Crystal record: LaTi2Zn9 (R-3m)

The starting structure is a guess, made by putting other elements into a known structure and scaling its cell.

r2SCAN: meta-GGA DFT (our DFT code), gave the structure
PBEsol: plane-wave DFT (our DFT code), relaxed for itself
PET-OMat-S: machine-learned potential, relaxed for itself
BEEF-vdW: plane-wave DFT (VASP), at the r2SCAN geometry

Computing times, on virtual CPUs of a shared AMD EPYC server
Method | k-points | One run
r2SCAN (our DFT code) | 7×7×7 | 63 s on 4 CPUs
PBEsol (our DFT code) | 7×7×7 | 94 s on 1 CPU
BEEF-vdW (VASP) | 7×7×7 | not given
r2SCAN+rVV10 (our DFT code) | 7×7×7 | 52 s on 2 CPUs
PET-OMat-S | n/a | under 1 s on 1 CPU
PBEsol+DMFT (w2dynamics) | 8×8×8 | not given
One run is the wall time to compute the 12-atom cell from scratch, at fixed geometry with those k-points, plus any analysis of its bands, orbitals and charges, which differs between methods. DMFT's k-points and times are for primitive cells, which can have fewer atoms, and one run covers its bands and all the iterations of its loop.

r2SCAN tends to overstate a metal's moments. BEEF-vdW is a GGA with nonlocal correlation for dispersion forces, fitted with surface chemistry in mind. The density of states is a broadened average over interpolated bands, and can be 20% or more from the value at the Fermi level itself. Bulk LaTi2Zn9 was computed with parallel spins. At its relaxed geometry under PBEsol, one antiparallel start ends within 15 meV per magnetic atom, so the true order is left open. That test may not hold for r2SCAN, which finds much larger moments.

data_LaTi2Zn9
_symmetry_space_group_name_H-M 'R-3m'
_symmetry_Int_Tables_number 166
_cell_length_a 5.196
_cell_length_b 5.196
_cell_length_c 24.979
_cell_angle_alpha 90
_cell_angle_beta 90
_cell_angle_gamma 120
loop_
_atom_site_label
_atom_site_fract_x
_atom_site_fract_y
_atom_site_fract_z
Ti1 0 0 0.1478
Zn1 0 0 0.5
Zn2 0 0 0.3353
Zn3 0.5039 0.0079 0.0875
La1 0 0 0

Formation energy (eV/atom): r2SCAN gives −0.286, PBEsol gives −0.240, PET-OMat-S gives −0.239
Bulk modulus (GPa): PBEsol gives 100, PET-OMat-S gives 82
Density of states within 0.4 eV of E_F (states/eV per atom): r2SCAN gives 0.39, PBEsol gives 0.59, BEEF-vdW gives 0.54
Shear modulus (GPa): PBEsol gives 57, PET-OMat-S gives 55

At 0 K, PBEsol finds no imaginary vibration at the zone centre.